Relaxed structures from a DFT study of an N vacancy near the interface of Si3N4 on the polar faces of Al0.25Ga0.75N

They can include metastable forms and reference structures, such as a clean host or a free molecule. Learned potentials proposed many of the starting structures, and made any amorphous part.

A periodic cell (Al40Ga110H42N291Si100, net moment 1 μB), relaxed in HSE06:
583
Lattice="11.0371 11.4701 0 -11.9201 11.4701 0 -0.3003 -0.2072 23.7841" pbc="T T T"
H -4.179 10.316 0.022
H 7.273 10.315 0.006
N 9.7 12.646 0.365
N 0.035 6.621 0.54
N -1.724 12.673 0.472
N -0.403 18.114 0.532
N -2.31 4.412 0.669
N -2.748 15.886 0.676
N 0.722 3.502 0.843
N 2.118 8.894 0.846
N -0.918 9.676 0.829
N -7.196 11.091 0.774
N 4.296 11.075 0.765
N -4.93 13.454 0.8
N 6.526 13.454 0.786
N -8.094 14.189 0.83
N 3.378 14.192 0.829
N 0.305 14.999 0.834
N -5.833 16.5 0.762
N 5.64 16.504 0.764
N -1.346 21.166 0.837
N -3.177 7.376 0.92
N 5.238 8.039 0.913
N -6.243 8.056 0.92
N -3.613 18.852 0.918
N 1.662 20.414 0.877
N 3.091 5.795 0.966
N -4.01 10.424 1.009
N 7.459 10.422 0.992
N 1.19 11.885 0.956
N 2.65 17.296 0.969
N -10.34 11.96 1.152
Ga -3.176 13.972 1.242
Ga 8.273 13.976 1.223
Al 0.252 1.683 1.305
Ga -1.339 7.851 1.338
Al -2.226 10.969 1.32
Al 9.239 10.968 1.301
Ga -1.779 19.34 1.336
Ga -0.536 4.862 1.41
Ga -3.65 5.575 1.44
Ga 1.784 7.045 1.378
Al 0.837 10.187 1.423
Ga -5.384 11.749 1.425
Ga 6.087 11.747 1.414
Ga 2.916 12.367 1.432
Al -0.037 13.152 1.354
Ga -6.231 14.667 1.398
Ga 5.233 14.667 1.397
Ga -0.969 16.352 1.393
Ga -4.087 17.052 1.44
Ga 1.339 18.545 1.381
Ga 2.566 4.084 1.464
Al 4.756 6.265 1.455
Ga -4.492 8.634 1.549
Ga 6.981 8.635 1.543
Ga -7.582 9.344 1.509
Ga 3.896 9.329 1.493
Ga -8.557 12.395 1.47
Ga 2.131 15.578 1.455
Al 4.318 17.749 1.456
Al 0.377 21.69 1.499
N -2.239 10.931 3.237
N 9.226 10.929 3.219
N 8.319 14.001 3.231
N -0.479 4.782 3.323
N -1.364 7.817 3.297
N 0.865 10.072 3.329
N -0.08 13.23 3.271
N -3.118 13.988 3.251
N -0.952 16.326 3.306
N -1.809 19.325 3.295
N 2.593 4.045 3.406
N -3.646 5.547 3.363
N -6.648 6.334 3.375
N 4.829 6.329 3.374
N 1.736 7.105 3.374
N 6.949 8.619 3.45
N -7.573 9.328 3.433
N 3.897 9.32 3.418
N -5.372 11.675 3.372
N 6.081 11.676 3.362
N -8.366 12.433 3.401
N 3.051 12.428 3.379
N -6.239 14.799 3.357
N 5.212 14.796 3.354
N 2.131 15.535 3.402
N -4.086 17.026 3.364
N 1.293 18.605 3.378
N 0.427 21.596 3.39
N -4.522 8.613 3.456
Ga -1.289 1.293 3.775
Ga -2.267 4.278 3.945
Al 3.045 5.826 3.923
Ga -0.923 9.633 3.931
Ga 1.247 11.916 3.914
Ga -1.815 12.711 3.941
Ga -4.909 13.485 3.929
Ga 6.55 13.483 3.924
Ga -2.712 15.762 3.948
Al 2.601 17.309 3.918
Ga -1.373 21.135 3.945
Ga 0.86 3.395 4.005
Ga -0.02 6.569 3.996
Ga -3.142 7.336 3.979
Al -6.256 8.079 4.02
Al 5.219 8.081 4.013
Al 2.141 8.849 3.998
Ga -4.01 10.432 3.973
Ga 7.457 10.447 3.965
Ga 4.344 11.144 4.03
Ga -10.182 11.997 3.966
Ga -7.988 14.235 4.002
Ga 3.458 14.23 3.985
Ga 0.363 14.996 3.963
Al -5.821 16.533 3.974
Al 5.651 16.526 3.972
Ga -0.472 18.087 3.996
Ga -3.583 18.823 3.975
Al 1.704 20.343 4.02
Ga -7.101 11.138 4.053
N -1.342 1.239 5.805
N 2.563 17.314 5.847
N -2.218 4.301 5.895
N -5.365 5.042 5.857
N 3.009 5.841 5.85
N -0.023 6.553 5.944
N -3.136 7.357 5.915
N -6.277 8.128 5.898
N 5.2 8.131 5.892
N 2.17 8.849 5.898
N -9.302 8.85 5.915
N -0.936 9.646 5.882
N -4.045 10.453 5.924
N 7.431 10.462 5.915
N -10.198 11.925 5.936
N 1.257 11.929 5.888
N -1.816 12.696 5.893
N -4.921 13.428 5.902
N 6.554 13.427 5.894
N -8.009 14.223 5.941
N 3.458 14.22 5.927
N 0.338 15.015 5.918
N -2.661 15.771 5.899
N -5.803 16.516 5.86
N -0.467 18.031 5.945
N -3.578 18.834 5.911
N -1.376 21.122 5.89
N 0.791 3.545 5.953
N -7.092 11.127 6
N 4.373 11.129 5.981
Ga -2.691 2.487 6.474
Ga 2.586 4.053 6.536
Al -0.489 4.799 6.524
Ga -3.598 5.552 6.495
Ga -6.699 6.318 6.515
Ga 4.783 6.322 6.515
Al 1.729 7.09 6.492
Ga -1.358 7.868 6.533
Ga -4.493 8.642 6.508
Ga 6.985 8.65 6.501
Al -7.572 9.363 6.535
Al 3.901 9.364 6.521
Ga 0.838 10.144 6.546
Ga -2.257 10.914 6.544
Ga 9.227 10.941 6.508
Al -5.356 11.683 6.539
Al 6.112 11.684 6.525
Ga -3.148 13.969 6.513
Ga -6.236 14.732 6.539
Ga 5.235 14.727 6.528
Ga 2.134 15.522 6.519
Al -0.931 16.273 6.523
Ga -4.038 17.032 6.497
Al 1.288 18.562 6.495
Ga -1.803 19.347 6.536
Ga 0.395 1.733 6.559
Ga -10.637 10.141 6.558
Ga -8.441 12.438 6.585
Ga 3.016 12.434 6.56
Ga -0.049 13.207 6.555
N -2.709 2.495 8.428
N -0.482 4.789 8.421
N -3.646 5.55 8.431
N 1.732 7.093 8.382
N 6.952 8.628 8.445
N -7.548 9.327 8.422
N 3.928 9.328 8.411
N -5.372 11.685 8.442
N 6.1 11.685 8.429
N -0.923 16.26 8.419
N -4.086 17.024 8.432
N 1.291 18.563 8.384
N 0.423 1.697 8.531
N 2.622 4.007 8.493
N -6.646 6.313 8.475
N 4.834 6.315 8.475
N -1.367 7.908 8.474
N -4.526 8.624 8.451
N -10.625 10.187 8.529
N 0.852 10.189 8.519
N -2.259 10.913 8.496
N 9.22 10.922 8.472
N -8.482 12.472 8.542
N 2.987 12.47 8.522
N -0.018 13.17 8.525
N -3.155 13.971 8.455
N -6.278 14.754 8.496
N 5.196 14.752 8.486
N 2.176 15.476 8.48
N -1.81 19.381 8.476
Ga -2.274 4.302 9.019
Al -5.366 5.03 9.048
Ga -0.033 6.6 9.026
Ga -3.158 7.355 9.016
Al -6.248 8.086 9.032
Al 5.23 8.09 9.026
Ga -2.715 15.78 9.028
Ga -0.475 18.073 9.026
Ga -3.602 18.83 9.015
Ga -1.385 1.235 9.104
Ga 0.849 3.514 9.129
Ga 3.029 5.816 9.094
Ga -9.318 8.853 9.113
Ga 2.16 8.855 9.107
Ga -4.043 10.405 9.088
Ga 7.437 10.412 9.072
Ga -7.156 11.131 9.073
Ga 4.317 11.133 9.059
Ga -1.825 12.704 9.108
Ga -4.93 13.468 9.096
Ga 6.551 13.468 9.077
Al -8.011 14.229 9.113
Al 3.463 14.226 9.098
Ga 0.408 14.985 9.128
Al -5.806 16.504 9.052
Ga 2.586 17.282 9.091
Ga -0.913 9.69 9.19
Al -10.194 11.922 9.169
Al 1.282 11.922 9.164
Ga -1.359 21.167 9.183
N -2.28 4.308 10.945
N -5.346 4.998 10.942
N -0.015 6.639 10.95
N -3.132 7.377 10.924
N -6.262 8.081 10.919
N 5.215 8.083 10.914
N -5.787 16.47 10.945
N -0.456 18.11 10.949
N -3.574 18.85 10.923
N -1.407 1.293 11.048
N 2.969 5.842 11.04
N 7.436 10.41 11.039
N -7.207 11.043 11.011
N 4.27 11.045 11
N -8.01 14.235 11.01
N 3.465 14.233 10.999
N -2.72 15.781 10.952
N 2.527 17.309 11.037
N 0.824 3.495 11.127
N -9.296 8.803 11.08
N 2.181 8.805 11.076
N -4.043 10.407 11.052
N -10.227 11.921 11.093
N 1.25 11.92 11.087
N -1.847 12.763 11.052
N -4.876 13.448 11.066
N 6.602 13.449 11.052
N 0.383 14.965 11.125
N -0.917 9.751 11.21
N -1.361 21.224 11.205
Ga -0.508 4.862 11.523
Ga -0.948 16.333 11.525
Al 0.357 1.707 11.643
Al -2.689 2.576 11.573
Ga -3.613 5.615 11.578
Ga -6.692 6.267 11.558
Ga 4.787 6.27 11.557
Ga -1.378 7.896 11.604
Ga -4.492 8.591 11.566
Ga 6.986 8.595 11.56
Al -7.548 9.26 11.603
Al 3.929 9.263 11.598
Ga -5.449 11.635 11.597
Ga 6.029 11.636 11.585
Al -0.083 13.177 11.644
Al -3.128 14.047 11.578
Ga -6.244 14.699 11.633
Ga 5.233 14.696 11.622
Ga -4.054 17.088 11.58
Ga -1.819 19.369 11.6
Al 1.671 7.071 11.676
Ga 9.134 11.026 11.75
Ga -8.438 12.435 11.708
Ga 3.039 12.434 11.7
Al 1.23 18.539 11.676
Ga 2.607 4.057 11.782
Ga -2.343 11.025 11.755
Ga 2.167 15.525 11.779
Ga -10.533 10.115 11.862
Ga 0.946 10.116 11.864
H 0.234 1.509 13.222
H -0.199 12.978 13.223
H -8.201 12.593 13.292
H 3.272 12.59 13.284
N -2.538 2.943 13.379
N 6.974 8.273 13.448
N -5.822 11.492 13.429
N 5.656 11.494 13.419
N -2.975 14.414 13.383
N -0.683 5.196 13.451
N -3.401 5.764 13.493
N -6.468 6.099 13.455
N 5.01 6.1 13.454
N 1.386 7.155 13.548
N -1.493 7.809 13.496
N -4.503 8.272 13.453
N -1.123 16.667 13.452
N -3.843 17.235 13.494
N 0.946 18.624 13.548
N -1.933 19.28 13.493
N -7.423 8.683 13.555
N 4.052 8.685 13.552
N 2.948 4.279 13.66
N -6.348 14.609 13.736
N 5.129 14.606 13.73
N 2.507 15.748 13.658
N -9.904 9.83 13.811
N 1.57 9.832 13.815
N -2.9 11.475 13.81
N 8.577 11.474 13.804
H -0.019 4.532 13.874
Si -2.326 4.562 13.927
H -7.217 9.615 13.946
H 4.259 9.617 13.943
H 6.099 14.861 13.944
Si -2.767 16.034 13.928
H -0.46 16.002 13.876
Si -3.088 7.406 14.007
Si -5.993 7.609 14.042
Si 5.484 7.611 14.038
H -5.379 14.864 13.954
Si -3.53 18.877 14.003
Si -0.22 6.837 14.114
Si -0.661 18.307 14.112
Si -7.373 16.121 14.217
Si 4.107 16.119 14.215
H 0.45 2.65 14.305
Si 2.378 8.346 14.312
H 0.008 14.119 14.306
Si 1.938 19.814 14.312
H -2.161 10.983 14.363
H 9.317 10.982 14.355
Si 5.167 12.822 14.449
Si -4.522 11.195 14.493
Si 6.954 11.193 14.485
Si -6.311 12.823 14.455
Si -3.078 13.197 14.568
Si 8.399 13.195 14.563
N 0.554 3.388 15.01
N 0.112 14.859 15.009
Si 2.172 3.907 15.125
Si -10.578 10.604 15.105
Si 0.896 10.604 15.11
N 6.82 12.859 15.148
Si 1.731 15.377 15.123
N -4.657 12.861 15.153
N -10.391 12.276 15.375
N 1.084 12.276 15.38
N -0.807 10.654 15.531
N -1.245 22.123 15.52
N -2.276 4.314 15.594
N -2.717 15.786 15.595
N 5.68 7.655 15.75
N -3.022 7.853 15.715
N -8.553 14.217 15.709
N 2.925 14.216 15.707
N -3.464 19.323 15.709
N -1.378 1.838 15.76
N -5.795 7.656 15.754
N -4.893 10.182 15.791
N 6.582 10.18 15.784
N -7.261 11.948 15.772
N 4.216 11.947 15.766
N -1.819 13.309 15.768
N -0.394 6.787 15.867
N -7.225 16.31 15.949
N 4.254 16.309 15.947
N -0.835 18.256 15.864
Si -0.863 3.459 16.024
N -8.675 8.048 16.005
N 2.801 8.048 16.004
Si -1.304 14.93 16.025
Si -0.095 0.809 16.124
Si -0.538 12.28 16.136
Si -8.897 12.655 16.143
Si 2.581 12.655 16.142
H -2.44 5.105 16.2
H -2.881 16.575 16.203
N 1.938 5.255 16.254
Si -4.45 8.591 16.291
Si 7.027 8.589 16.284
N 1.498 16.726 16.252
Si -1.679 7.582 16.748
Si -7.111 7.934 16.746
Si 4.366 7.933 16.744
N -10.199 10.023 16.744
N 1.278 10.022 16.748
Si -2.122 19.05 16.743
Si -6.214 10.871 16.777
Si 5.262 10.87 16.772
Si -7.392 14.82 16.843
Si 4.085 14.819 16.842
H -5.513 13.53 16.93
H 5.963 13.528 16.925
Si 0.483 5.752 17.006
Si 0.043 17.222 17.004
Si 3.431 5.399 17.055
Si -0.372 10.2 17.15
Si 2.991 16.87 17.054
Si -0.813 21.669 17.139
Si -8.975 9.164 17.442
Si 2.502 9.162 17.445
N -7.243 9.581 17.376
N 4.235 9.579 17.375
N -0.418 4.216 17.467
N -0.858 15.686 17.467
N -6.238 13.836 17.583
N 5.24 13.835 17.58
H -4.675 6.057 17.699
H -5.118 17.522 17.697
N -0.149 0.315 17.846
N -1.187 8.916 17.788
N -9.337 12.833 17.787
N 2.145 12.833 17.787
N -1.626 20.384 17.779
N -2.083 6.433 17.945
N -0.591 11.785 17.86
N -2.526 17.902 17.94
N 4.043 6.708 17.951
N -4.406 8.774 18.008
N 7.07 8.768 17.999
N -5.086 11.596 18.035
N 6.391 11.595 18.028
N 3.604 18.178 17.951
N 3.49 4.013 18.062
N 3.047 15.482 18.06
H -9.902 12.1 18.185
H 1.587 12.097 18.189
N 0.596 6.748 18.441
N 0.154 18.219 18.438
H -3.18 13.617 18.52
H 8.297 13.622 18.491
Si -3.555 6 18.652
Si -4.121 10.366 18.732
Si 7.355 10.361 18.722
Si -3.996 17.467 18.65
Si -9.251 14.207 18.796
Si 2.224 14.208 18.795
Si -1.426 3.896 18.903
Si -1.864 15.365 18.905
N -1.841 2.213 18.958
Si -6.025 12.756 19.012
Si 5.454 12.755 19.008
N -2.275 13.683 18.976
N -3.131 4.436 19.202
Si -0.917 6.516 19.23
N -9.376 8.849 19.181
N 2.1 8.848 19.183
N -3.571 15.904 19.201
Si -1.36 17.987 19.225
Si -1.128 0.687 19.251
N 8.966 10.673 19.332
Si -1.563 12.158 19.274
N -2.511 10.676 19.352
Si -1.379 9.301 19.486
Si -1.822 20.771 19.476
Si -4.987 8.131 19.57
Si 6.487 8.125 19.561
Si 4.263 6.281 19.671
Si 3.822 17.755 19.671
N 1.299 3.037 19.828
Si 1.594 7.268 19.787
N -6.949 11.41 19.813
N 4.528 11.412 19.808
N 0.851 14.507 19.824
Si 1.153 18.74 19.784
N -0.554 4.98 19.933
N -0.996 16.454 19.932
N -8.111 13.767 19.978
N 3.363 13.772 19.981
N -6.506 16.379 20.03
N 4.972 16.383 20.028
N 2.553 5.863 20.128
N -3.989 6.868 20.102
N -6.594 7.932 20.121
N 4.882 7.926 20.118
N 2.113 17.337 20.125
N -4.431 18.337 20.099
N -1.589 7.779 20.17
N -4.849 9.76 20.172
N 6.622 9.753 20.157
N -5.53 13.959 20.228
N 5.945 13.961 20.225
N -2.032 19.25 20.163
Si -4.385 4.062 20.293
Si -4.823 15.53 20.295
N -0.035 9.893 20.438
Si -9.77 10.066 20.416
Si 1.709 10.068 20.42
N -9.793 11.793 20.355
N 1.688 11.795 20.356
N -0.478 21.365 20.428
Si 1.118 4.662 20.471
Si 0.676 16.134 20.467
Si 4.77 9.742 20.645
Si -7.033 14.841 20.614
Si 4.443 14.844 20.613
Si -6.704 9.746 20.653
Si -8.16 12.205 20.652
Si 3.32 12.209 20.652
Si 1.114 1.603 20.895
Si 0.678 13.075 20.904
H -0.838 22.181 20.935
N -0.506 0.941 20.967
H -0.392 10.704 20.954
N -0.939 12.409 20.997
Si -2.794 7.381 21.32
Si -3.237 18.855 21.315
H -0.304 19.696 21.341
N 0.687 7.359 21.403
H 0.139 8.218 21.352
N 0.245 18.839 21.395
N -8.35 9.895 21.518
N 3.129 9.892 21.513
Si 7.244 10.099 21.75
Si -4.225 10.096 21.769
N 7.889 11.765 21.932
N -4.143 4.331 22.032
N -3.553 11.75 22.021
N -4.581 15.798 22.034
N 0.764 4.821 22.19
N -1.942 6.036 22.213
N -3.288 8.747 22.177
N 8.192 8.758 22.165
N 5.518 10.149 22.246
H 7.075 12.326 22.197
N 0.323 16.304 22.182
N -2.383 17.508 22.212
Si -1.711 1.259 22.313
N -5.958 10.154 22.258
H -4.358 12.3 22.337
N -7.871 12.413 22.331
N 3.615 12.414 22.33
N -7.423 15.115 22.269
N 4.056 15.119 22.268
N 1.643 2.28 22.401
N -1.389 3.04 22.357
H -6.027 6.145 22.393
H 5.451 6.141 22.392
Si -2.115 12.728 22.376
N 1.216 13.771 22.393
N -1.82 14.508 22.382
Si -0.176 6.235 22.498
Si -0.616 17.716 22.492
Si -2.531 4.412 22.681
Si -2.969 15.881 22.687
Si -7.438 10.833 22.806
Si 4.041 10.829 22.799
Si -6.166 16.222 22.792
Si 5.311 16.226 22.792
Si 0.344 3.339 22.892
Si -8.511 13.885 22.894
Si 2.97 13.886 22.893
Si -0.082 14.824 22.894
H 1.886 8.673 23.61
H -1.267 9.45 23.591
H 1.416 20.206 23.641
H -1.652 20.943 23.599
H -3.528 7.335 23.696
H -6.513 7.903 23.685
H 4.968 7.883 23.678
H -3.965 18.807 23.693
